Relaxed surfaces of Y2Ni2Sn (Immm)

Miller indices refer to the conventional cell with roughly a = 4.3 Å, b = 5.6 Å, c = 8.3 Å. A slab's termination, or an adsorbate's site, needn't be the most stable one. Unless it was free, the lattice is the bulk crystal's, which may come from another functional.

A (001) slab (8 Ni, 4 Sn and 8 Y atoms), relaxed in r2SCAN:
20
Lattice="4.2665 0 0 0 5.5923 0 0 0 31.1419" pbc="T T F"
Y 2.133 0 7.827
Ni 0 1.211 9.233
Ni 0 4.382 9.233
Sn 2.133 2.796 9.299
Y 2.133 0 11.036
Y 0 2.796 11.792
Sn 0 0 13.492
Ni 2.133 1.616 13.468
Ni 2.133 3.976 13.468
Y 0 2.796 15.187
Y 2.133 0 15.955
Sn 2.133 2.796 17.65
Ni 0 1.18 17.674
Ni 0 4.413 17.674
Y 2.133 0 19.35
Y 0 2.796 20.106
Sn 0 0 21.843
Ni 2.133 1.586 21.909
Ni 2.133 4.007 21.909
Y 0 2.796 23.315

A (112) slab (12 Ni, 6 Sn and 12 Y atoms), relaxed in r2SCAN:
30
Lattice="5.4451 0 0 -1.2002 6.9308 0 0 0 29.5543" pbc="T T F"
Y 1.877 0.8 8.036
Ni 3.36 3.246 8.002
Sn 3.366 5.866 8.037
Y 0.646 4.131 8.508
Ni 4.605 1.448 8.806
Ni -0.424 6.176 10.166
Y 3.483 3.597 10.606
Sn 0.779 1.829 10.854
Y 3.494 0.03 11.078
Ni 0.772 4.467 11.368
Ni 2.438 2.116 12.913
Y -0.279 6.523 13.207
Sn 2.438 4.737 13.466
Y -0.276 2.953 13.712
Ni 3.654 0.419 14.01
Ni 4.101 5.032 15.544
Y 2.585 2.498 15.843
Sn 5.316 0.713 16.088
Y 1.388 5.858 16.347
Ni -0.129 3.334 16.641
Ni 1.537 0.983 18.186
Y 4.26 5.42 18.476
Sn 1.531 3.622 18.701
Y 4.272 1.853 18.948
Ni 1.533 6.206 19.389
Ni 3.149 4.002 20.748
Y 1.663 1.32 21.046
Y 0.432 4.651 21.519
Sn 3.188 6.516 21.517
Ni 4.394 2.204 21.552

A (011) slab (6 Ni, 3 Sn and 6 Y atoms), relaxed in r2SCAN:
15
Lattice="4.2665 0 0 2.1333 5.0098 0 0 0 27.3389" pbc="T T F"
Y 2.133 4.876 7.688
Ni 4.267 2.953 8.012
Sn 2.133 1.884 8.959
Ni 4.267 0.973 10.343
Y 4.267 3.985 10.4
Y 2.133 1.74 12.29
Ni 2.133 4.691 12.338
Sn 4.267 3.777 13.669
Y 4.267 0.804 15.049
Ni 2.133 2.863 15.001
Y 4.267 3.569 16.939
Ni 2.133 1.571 16.995
Sn 4.267 0.661 18.38
Ni 4.267 4.601 19.327
Y 2.133 2.678 19.651

A (013) slab (12 Ni, 6 Sn and 12 Y atoms), relaxed in r2SCAN:
30
Lattice="4.2665 0 0 2.1333 9.3619 0 0 0 29.1461" pbc="T T F"
Ni 4.267 0.628 8.036
Y 4.267 5.551 8.127
Sn 4.267 8.656 8.273
Y 2.133 2.479 8.68
Ni 2.133 7.287 8.937
Ni 2.133 5.092 9.912
Y 4.267 0.446 10.603
Sn 4.267 3.718 10.843
Y 4.267 6.947 11.116
Ni 2.133 2.231 11.529
Ni 2.133 0.114 12.613
Y 2.133 4.778 13.041
Sn 2.133 8.022 13.335
Y 4.267 1.934 13.609
Ni 4.267 6.589 14.043
Ni 4.267 4.485 15.103
Y 4.267 9.14 15.538
Sn 2.133 3.052 15.811
Y 2.133 6.296 16.105
Ni 4.267 1.598 16.533
Ni 2.133 8.844 17.617
Y 4.267 4.127 18.03
Sn 4.267 7.356 18.303
Y 2.133 1.266 18.543
Ni 2.133 5.982 19.235
Ni 2.133 3.787 20.209
Y 2.133 8.596 20.466
Sn 4.267 2.418 20.873
Y 4.267 5.523 21.02
Ni 2.133 1.084 21.11
